Relaxed structures: Cmcm CrB(010) on Fm-3m TaN(100)

9 cells of CrB(010) on 8 of TaN(100), with [100] along [001]; the film is strained by +0.9% and +0.7% in the plane and −0.2% along its normal. The learned potential PET-MAD placed the film on the substrate, for up to three pairs of terminations. DFT then relaxed up to 6 Å on each side of the interface, with the rest of the substrate held and the rest of the film rigid, and the same atoms of each slab alone.

The interface (54 B, 54 Cr, 48 N and 48 Ta atoms), relaxed in r2SCAN+rVV10:
204
Lattice="6.2063 6.2063 0 -6.2063 6.2063 0 0 0 38.4" pbc="T T F"
N -0.277 3.003 7.242
N 2.826 3.003 7.242
N -3.381 6.106 7.242
N -0.277 6.106 7.242
N 2.826 6.106 7.242
N 5.929 6.106 7.242
N -0.277 9.209 7.242
N 2.826 9.209 7.242
Ta 1.272 1.448 7.603
Ta -1.831 4.551 7.603
Ta 1.272 4.551 7.603
Ta 4.376 4.551 7.603
Ta -1.831 7.654 7.603
Ta 1.272 7.654 7.603
Ta 4.376 7.654 7.603
Ta 1.272 10.757 7.603
Ta -0.238 3.025 9.528
Ta 2.865 3.025 9.528
Ta -3.341 6.128 9.528
Ta -0.238 6.128 9.528
Ta 2.865 6.128 9.528
Ta 5.969 6.128 9.528
Ta -0.238 9.231 9.528
Ta 2.865 9.231 9.528
N 1.314 1.476 9.779
N -1.789 4.58 9.779
N 1.314 4.58 9.779
N 4.418 4.579 9.779
N -1.789 7.683 9.779
N 1.314 7.683 9.779
N 4.418 7.683 9.779
N 1.314 10.786 9.779
N -0.301 3.011 11.783
N 2.802 3.011 11.783
N -3.404 6.114 11.783
N -0.301 6.114 11.783
N 2.802 6.114 11.783
N 5.905 6.114 11.783
N -0.301 9.217 11.783
N 2.802 9.217 11.783
Ta 1.259 1.462 11.994
Ta -1.844 4.565 11.994
Ta 1.259 4.565 11.994
Ta 4.362 4.565 11.994
Ta -1.844 7.668 11.994
Ta 1.259 7.668 11.994
Ta 4.362 7.668 11.994
Ta 1.259 10.771 11.994
Ta 2.615 3.026 14.045
Ta -3.376 5.914 14.027
Ta 5.725 6.14 14.039
Ta -0.3 6.324 14.035
Ta 2.8 9.421 14.035
Ta -0.103 3.006 14.119
N -1.613 4.552 14.089
N 1.243 4.796 14.062
Ta 3.017 6.104 14.055
N -4.922 7.442 14.076
N -2.071 7.686 14.082
N 1.493 7.65 14.056
N 4.341 7.9 14.065
Ta -0.275 9.032 14.119
N -1.818 10.543 14.059
N 1.03 10.795 14.09
Ta 1.241 1.539 16.197
Ta 1.297 4.5 16.164
Ta -1.935 4.601 16.207
Ta 4.327 4.645 16.167
N -3.417 6.167 16.198
Ta 4.405 7.601 16.166
Ta -1.777 7.651 16.202
Ta 1.195 7.719 16.161
Ta 1.363 10.75 16.201
N 2.85 2.994 16.302
N -0.26 6.098 16.289
N 5.954 6.089 16.29
N 2.776 6.165 16.283
N 2.855 9.182 16.295
N -0.33 3.059 16.385
N -0.322 9.279 16.379
N 1.297 1.434 18.299
N -1.889 4.63 18.299
N 1.294 4.598 18.268
N 4.328 4.614 18.272
N -1.875 7.642 18.3
N 4.353 7.647 18.27
N 1.283 7.667 18.268
N 1.302 10.816 18.297
Ta -0.272 3.031 18.765
Ta -0.286 9.223 18.77
Ta 2.801 3.052 18.918
Ta -0.254 6.125 18.911
Ta 2.817 6.139 18.874
Ta 5.895 6.122 18.92
Ta 2.821 9.214 18.918
Ta -3.393 6.133 19.114
B -1.282 1.994 20.703
B 0.787 4.062 20.689
B 0.788 8.206 20.682
B -1.276 10.273 20.698
B -3.354 4.132 20.842
B -5.355 6.131 20.837
B -1.357 6.13 20.844
B -3.358 8.127 20.84
B 2.851 6.13 21.032
Cr 0.764 2.015 21.236
Cr -1.261 4.043 21.229
Cr -1.265 8.217 21.228
Cr 0.771 10.251 21.243
Cr 2.852 4.06 21.295
Cr 0.782 6.135 21.293
Cr 4.921 6.13 21.295
Cr 2.848 8.2 21.294
Cr -3.355 6.131 21.476
Cr -1.279 1.998 22.927
Cr 0.78 4.057 22.924
Cr 0.78 8.204 22.917
Cr -1.281 10.266 22.919
Cr -3.349 4.046 22.963
Cr -5.438 6.136 22.962
Cr -1.269 6.128 22.963
Cr 2.853 6.131 23.015
Cr -3.357 8.216 22.962
B 0.783 1.995 23.538
B -1.283 4.061 23.537
B -1.286 8.199 23.537
B 0.785 10.27 23.538
B 2.853 4.069 23.569
B -3.353 6.131 23.626
B 0.79 6.131 23.568
B 4.915 6.131 23.57
B 2.853 8.194 23.569
B -0.25 3.029 24.556
B -2.31 5.089 24.583
B 1.812 5.09 24.584
B -4.396 7.174 24.583
B -0.249 7.171 24.567
B 3.894 7.172 24.585
B -2.313 9.236 24.567
B 1.813 9.233 24.567
B -0.251 11.298 24.567
Cr -0.255 0.967 25.195
Cr -2.311 3.024 25.195
Cr 1.811 3.033 25.194
Cr -4.393 5.091 25.205
Cr -0.245 5.089 25.195
Cr 3.897 5.087 25.207
Cr -2.314 7.171 25.205
Cr 1.808 7.176 25.206
Cr -0.249 9.234 25.184
Cr -0.25 3.028 26.826
Cr -2.319 5.097 26.826
Cr 1.819 5.097 26.826
Cr -4.387 7.166 26.826
Cr -0.25 7.166 26.826
Cr 3.888 7.166 26.826
Cr -2.319 9.235 26.826
Cr 1.819 9.235 26.826
Cr -0.25 11.303 26.826
B -0.251 0.959 27.438
B -2.32 3.028 27.438
B 1.818 3.028 27.438
B -4.388 5.097 27.438
B -0.251 5.097 27.438
B 3.887 5.097 27.438
B -2.32 7.165 27.438
B 1.818 7.165 27.438
B -0.251 9.234 27.438
B -1.286 1.993 28.497
B -3.354 4.062 28.497
B 0.783 4.062 28.497
B -5.423 6.131 28.497
B -1.286 6.131 28.497
B 2.852 6.131 28.497
B -3.354 8.2 28.497
B 0.783 8.2 28.497
B -1.286 10.268 28.497
Cr 0.783 1.993 29.04
Cr -1.285 4.062 29.04
Cr 2.852 4.062 29.04
Cr -3.354 6.13 29.04
Cr 0.783 6.13 29.04
Cr 4.921 6.13 29.04
Cr -1.285 8.199 29.04
Cr 2.852 8.199 29.04
Cr 0.783 10.268 29.04
Cr -1.284 1.996 30.769
Cr -3.352 4.064 30.769
Cr 0.785 4.064 30.769
Cr -5.421 6.133 30.769
Cr -1.284 6.133 30.769
Cr 2.854 6.133 30.769
Cr -3.352 8.202 30.769
Cr 0.785 8.202 30.769
Cr -1.283 10.271 30.769
B 0.785 1.994 31.111
B -1.284 4.063 31.111
B 2.854 4.063 31.111
B -3.353 6.132 31.111
B 0.785 6.132 31.111
B 4.923 6.132 31.111
B -1.284 8.201 31.111
B 2.854 8.201 31.111
B 0.785 10.27 31.111

The strained slab of Cmcm CrB(010) alone (54 B and 54 Cr atoms), relaxed in r2SCAN+rVV10:
108
Lattice="6.2063 6.2063 0 -6.2063 6.2063 0 0 0 24" pbc="T T F"
B -1.278 1.999 6.84
B -3.347 4.068 6.84
B 0.791 4.068 6.84
B -5.415 6.136 6.84
B -1.278 6.136 6.84
B 2.86 6.136 6.84
B -3.347 8.205 6.84
B 0.791 8.205 6.84
B -1.278 10.274 6.84
Cr 0.791 1.999 7.261
Cr -1.278 4.068 7.261
Cr 2.86 4.068 7.261
Cr -3.346 6.136 7.261
Cr 0.791 6.137 7.261
Cr 4.929 6.137 7.261
Cr -1.278 8.205 7.261
Cr 2.86 8.205 7.261
Cr 0.791 10.274 7.261
Cr -1.278 1.998 8.945
Cr -3.347 4.067 8.945
Cr 0.791 4.067 8.945
Cr -5.415 6.136 8.945
Cr -1.278 6.136 8.945
Cr 2.86 6.136 8.945
Cr -3.347 8.205 8.945
Cr 0.791 8.205 8.945
Cr -1.278 10.274 8.945
B 0.791 1.999 9.538
B -1.278 4.067 9.538
B 2.86 4.067 9.538
B -3.347 6.136 9.538
B 0.791 6.136 9.538
B 4.928 6.136 9.538
B -1.278 8.205 9.538
B 2.86 8.205 9.538
B 0.791 10.274 9.538
B -0.244 3.033 10.559
B -2.312 5.102 10.559
B 1.825 5.102 10.559
B -4.381 7.17 10.559
B -0.244 7.17 10.559
B 3.894 7.17 10.559
B -2.312 9.239 10.559
B 1.825 9.239 10.559
B -0.244 11.308 10.559
Cr -0.244 0.964 11.18
Cr -2.312 3.033 11.18
Cr 1.825 3.033 11.18
Cr -4.381 5.102 11.18
Cr -0.244 5.102 11.18
Cr 3.894 5.102 11.18
Cr -2.312 7.17 11.18
Cr 1.825 7.171 11.18
Cr -0.244 9.239 11.18
Cr -0.243 3.033 12.808
Cr -2.312 5.102 12.808
Cr 1.826 5.102 12.808
Cr -4.381 7.171 12.808
Cr -0.243 7.171 12.808
Cr 3.894 7.171 12.808
Cr -2.312 9.24 12.808
Cr 1.825 9.24 12.808
Cr -0.243 11.308 12.808
B -0.244 0.964 13.42
B -2.313 3.033 13.42
B 1.824 3.033 13.42
B -4.382 5.101 13.42
B -0.244 5.101 13.42
B 3.893 5.101 13.42
B -2.313 7.17 13.42
B 1.825 7.17 13.42
B -0.244 9.239 13.42
B -1.279 1.998 14.479
B -3.348 4.067 14.479
B 0.79 4.067 14.479
B -5.417 6.136 14.479
B -1.279 6.136 14.479
B 2.858 6.136 14.479
B -3.348 8.204 14.479
B 0.79 8.204 14.479
B -1.279 10.273 14.479
Cr 0.79 1.998 15.022
Cr -1.279 4.067 15.022
Cr 2.859 4.067 15.022
Cr -3.347 6.135 15.022
Cr 0.79 6.135 15.022
Cr 4.928 6.135 15.022
Cr -1.279 8.204 15.022
Cr 2.859 8.204 15.022
Cr 0.79 10.273 15.022
Cr -1.277 2.001 16.75
Cr -3.346 4.069 16.75
Cr 0.792 4.069 16.75
Cr -5.414 6.138 16.75
Cr -1.277 6.138 16.75
Cr 2.861 6.138 16.75
Cr -3.346 8.207 16.75
Cr 0.792 8.207 16.75
Cr -1.277 10.276 16.75
B 0.791 1.999 17.093
B -1.277 4.068 17.093
B 2.86 4.068 17.093
B -3.346 6.137 17.093
B 0.791 6.137 17.093
B 4.929 6.137 17.093
B -1.277 8.206 17.093
B 2.86 8.206 17.093
B 0.792 10.274 17.093

The interface (54 B, 54 Cr, 48 N and 48 Ta atoms), relaxed in r2SCAN+rVV10:
204
Lattice="6.2063 6.2063 0 -6.2063 6.2063 0 0 0 38.4" pbc="T T F"
N -0.277 3.003 7.46
N 2.826 3.003 7.46
N -3.381 6.106 7.46
N -0.277 6.106 7.46
N 2.826 6.106 7.46
N 5.929 6.106 7.46
N -0.277 9.209 7.46
N 2.826 9.209 7.46
Ta 1.272 1.448 7.822
Ta -1.831 4.551 7.822
Ta 1.272 4.551 7.822
Ta 4.376 4.551 7.822
Ta -1.831 7.654 7.822
Ta 1.272 7.654 7.822
Ta 4.376 7.654 7.822
Ta 1.272 10.757 7.822
Ta -0.238 3.025 9.747
Ta 2.865 3.025 9.747
Ta -3.341 6.128 9.747
Ta -0.238 6.128 9.747
Ta 2.865 6.128 9.747
Ta 5.969 6.128 9.747
Ta -0.238 9.231 9.747
Ta 2.865 9.231 9.747
N 1.314 1.476 9.998
N -1.789 4.58 9.998
N 1.314 4.58 9.998
N 4.418 4.579 9.998
N -1.789 7.683 9.998
N 1.314 7.683 9.998
N 4.418 7.683 9.998
N 1.314 10.786 9.998
N -0.301 3.011 12.002
N 2.802 3.011 12.002
N -3.404 6.114 12.002
N -0.301 6.114 12.002
N 2.802 6.114 12.002
N 5.905 6.114 12.002
N -0.301 9.217 12.002
N 2.802 9.217 12.002
Ta 1.259 1.462 12.213
Ta -1.844 4.565 12.213
Ta 1.259 4.565 12.213
Ta 4.362 4.565 12.213
Ta -1.844 7.668 12.213
Ta 1.259 7.668 12.213
Ta 4.362 7.668 12.213
Ta 1.259 10.771 12.213
Ta 6.116 6.116 14.182
Ta -0.241 6.317 14.243
Ta -0.441 2.967 14.264
Ta 2.838 3.195 14.261
N 1.056 4.549 14.267
N -1.78 4.786 14.274
Ta 2.858 5.924 14.323
Ta -3.567 6.09 14.275
N -2.034 7.648 14.27
N 1.534 7.661 14.282
Ta -0.238 9.036 14.288
Ta 3.018 9.237 14.251
N -1.585 10.76 14.321
N 1.305 1.657 14.399
N 4.375 7.449 14.378
N 1.281 10.564 14.408
Ta -1.803 4.443 16.368
Ta 4.32 4.506 16.425
Ta 1.352 4.626 16.373
N 5.788 6.064 16.372
Ta 1.206 7.625 16.386
Ta -1.718 7.704 16.368
Ta 1.245 1.314 16.54
N 2.768 2.937 16.503
N -0.16 3.033 16.508
N -3.248 6.129 16.477
N -0.294 6.076 16.506
Ta 4.438 7.767 16.521
N 2.747 9.223 16.461
Ta 1.283 10.928 16.547
N 2.895 6.154 16.576
N -0.204 9.27 16.558
N -1.817 7.703 18.441
N -1.811 4.563 18.456
N 1.318 4.563 18.451
N 1.298 7.663 18.465
Ta 2.868 9.219 18.643
N 4.391 4.544 18.731
Ta 6.084 6.181 18.671
N 1.328 1.511 18.827
Ta 2.832 3.011 18.761
N 4.4 7.674 18.778
N 1.329 10.725 18.806
Ta -0.266 3.061 18.917
Ta -3.321 6.118 18.878
Ta -0.267 9.189 18.94
Ta 2.838 6.107 18.979
Ta -0.258 6.127 19.18
Cr 1.729 1.945 20.901
Cr 3.837 4.055 20.888
Cr 3.869 8.124 20.898
Cr 1.687 10.305 20.905
Cr -2.352 6.103 21.146
Cr -0.324 4.077 21.151
Cr 1.707 6.109 21.161
Cr 5.861 6.097 21.174
Cr -0.316 8.136 21.155
B -0.32 1.966 21.567
B -2.413 4.021 21.583
B 1.742 4.033 21.604
B -4.468 6.108 21.569
B -0.325 6.105 21.629
B 3.805 6.101 21.57
B -2.396 8.169 21.597
B 1.768 8.199 21.59
B -0.327 10.239 21.576
B 0.722 0.947 22.601
B -1.379 2.978 22.599
B 2.776 2.997 22.569
B 4.823 5.048 22.618
B -3.454 5.055 22.598
B 2.8 7.16 22.611
B 0.729 9.232 22.609
B 0.706 5.067 22.701
B -1.363 7.137 22.696
Cr 2.778 9.211 23.236
Cr 0.733 2.974 23.258
Cr 2.799 5.042 23.259
Cr -1.382 5.051 23.314
Cr 4.834 7.148 23.282
Cr -3.457 7.162 23.256
Cr 0.727 7.161 23.316
Cr -1.388 9.229 23.257
Cr 0.715 11.267 23.28
Cr 0.699 0.924 24.881
Cr -1.363 2.999 24.878
Cr 2.773 3.001 24.87
Cr -3.433 5.069 24.879
Cr 0.706 5.069 24.901
Cr 4.851 5.076 24.884
Cr -1.363 7.137 24.898
Cr 2.778 7.14 24.88
Cr 0.708 9.21 24.881
B 0.706 3.001 25.511
B -1.362 5.069 25.511
B 2.775 5.069 25.511
B -3.431 7.138 25.511
B 0.706 7.138 25.511
B 4.844 7.138 25.511
B -1.362 9.207 25.511
B 2.775 9.207 25.511
B 0.706 11.276 25.511
B 1.74 1.966 26.526
B -0.328 4.035 26.526
B 3.809 4.035 26.526
B -2.397 6.104 26.526
B 1.74 6.104 26.526
B 5.878 6.104 26.526
B -0.328 8.173 26.526
B 3.809 8.173 26.526
B 1.74 10.242 26.526
Cr -0.328 1.968 27.142
Cr -2.397 4.036 27.142
Cr 1.741 4.036 27.142
Cr -4.465 6.105 27.142
Cr -0.328 6.105 27.142
Cr 3.81 6.105 27.142
Cr -2.397 8.174 27.142
Cr 1.741 8.174 27.142
Cr -0.328 10.243 27.142
Cr 1.743 1.966 28.747
Cr -0.326 4.035 28.747
Cr 3.811 4.035 28.747
Cr -2.395 6.104 28.747
Cr 1.743 6.104 28.747
Cr 5.88 6.104 28.747
Cr -0.326 8.173 28.747
Cr 3.811 8.173 28.747
Cr 1.743 10.241 28.747
B -0.328 1.965 29.384
B -2.397 4.034 29.384
B 1.741 4.034 29.384
B -4.466 6.103 29.384
B -0.328 6.103 29.384
B 3.809 6.103 29.384
B -2.397 8.172 29.384
B 1.741 8.172 29.384
B -0.328 10.24 29.384
B 0.705 0.931 30.467
B -1.364 3 30.467
B 2.774 3 30.467
B -3.432 5.069 30.467
B 0.705 5.069 30.467
B 4.843 5.068 30.467
B -1.364 7.137 30.467
B 2.774 7.137 30.467
B 0.705 9.206 30.467
Cr 0.705 3.001 30.891
Cr -1.364 5.069 30.891
Cr 2.773 5.069 30.891
Cr -3.433 7.138 30.891
Cr 0.705 7.138 30.891
Cr 4.842 7.138 30.891
Cr -1.364 9.207 30.891
Cr 2.773 9.207 30.891
Cr 0.705 11.276 30.891

The strained slab of Cmcm CrB(010) alone (54 B and 54 Cr atoms), relaxed in r2SCAN+rVV10:
108
Lattice="6.2063 6.2063 0 -6.2063 6.2063 0 0 0 23.04" pbc="T T F"
Cr 1.814 2.032 6.646
Cr -0.255 4.101 6.646
Cr 3.883 4.101 6.646
Cr -2.324 6.17 6.646
Cr 1.814 6.17 6.646
Cr 5.951 6.17 6.646
Cr -0.255 8.239 6.646
Cr 3.883 8.239 6.646
Cr 1.814 10.307 6.646
B -0.255 2.032 7.047
B -2.324 4.101 7.047
B 1.814 4.101 7.047
B -4.392 6.17 7.047
B -0.255 6.17 7.047
B 3.883 6.17 7.047
B -2.324 8.239 7.047
B 1.814 8.239 7.047
B -0.255 10.307 7.047
B 0.78 0.998 8.123
B -1.289 3.067 8.123
B 2.848 3.067 8.123
B -3.358 5.135 8.123
B 0.78 5.135 8.123
B 4.917 5.135 8.123
B -1.289 7.204 8.123
B 2.848 7.204 8.123
B 0.78 9.273 8.123
Cr 0.78 3.067 8.786
Cr -1.289 5.135 8.786
Cr 2.849 5.135 8.786
Cr -3.358 7.204 8.786
Cr 0.78 7.204 8.786
Cr 4.917 7.204 8.786
Cr -1.289 9.273 8.786
Cr 2.849 9.273 8.786
Cr 0.78 11.342 8.786
Cr 0.78 0.998 10.386
Cr -1.289 3.067 10.386
Cr 2.848 3.067 10.386
Cr -3.358 5.136 10.386
Cr 0.78 5.136 10.386
Cr 4.917 5.136 10.386
Cr -1.289 7.204 10.386
Cr 2.848 7.204 10.386
Cr 0.779 9.273 10.386
B 0.78 3.067 11.015
B -1.289 5.135 11.015
B 2.848 5.135 11.015
B -3.358 7.204 11.015
B 0.78 7.204 11.015
B 4.917 7.204 11.015
B -1.289 9.273 11.015
B 2.849 9.273 11.015
B 0.78 11.342 11.015
B 1.814 2.033 12.03
B -0.255 4.101 12.03
B 3.882 4.101 12.03
B -2.324 6.17 12.03
B 1.814 6.17 12.03
B 5.951 6.17 12.03
B -0.255 8.239 12.03
B 3.882 8.239 12.03
B 1.814 10.308 12.03
Cr -0.255 2.034 12.646
Cr -2.323 4.102 12.646
Cr 1.814 4.102 12.646
Cr -4.392 6.171 12.646
Cr -0.255 6.171 12.646
Cr 3.883 6.171 12.646
Cr -2.323 8.24 12.646
Cr 1.814 8.24 12.646
Cr -0.255 10.309 12.646
Cr 1.816 2.032 14.251
Cr -0.253 4.101 14.251
Cr 3.885 4.101 14.251
Cr -2.322 6.17 14.251
Cr 1.816 6.17 14.251
Cr 5.953 6.17 14.251
Cr -0.253 8.239 14.251
Cr 3.885 8.239 14.251
Cr 1.816 10.307 14.251
B -0.255 2.031 14.887
B -2.324 4.1 14.887
B 1.814 4.1 14.887
B -4.392 6.169 14.887
B -0.255 6.169 14.887
B 3.883 6.169 14.887
B -2.324 8.238 14.887
B 1.814 8.238 14.887
B -0.255 10.306 14.887
B 0.778 0.997 15.971
B -1.29 3.066 15.971
B 2.847 3.066 15.971
B -3.359 5.135 15.971
B 0.778 5.135 15.971
B 4.916 5.135 15.971
B -1.29 7.203 15.971
B 2.847 7.203 15.971
B 0.778 9.272 15.971
Cr 0.778 3.067 16.395
Cr -1.291 5.136 16.395
Cr 2.847 5.136 16.395
Cr -3.36 7.204 16.395
Cr 0.778 7.204 16.395
Cr 4.915 7.204 16.395
Cr -1.291 9.273 16.395
Cr 2.847 9.273 16.395
Cr 0.778 11.342 16.395
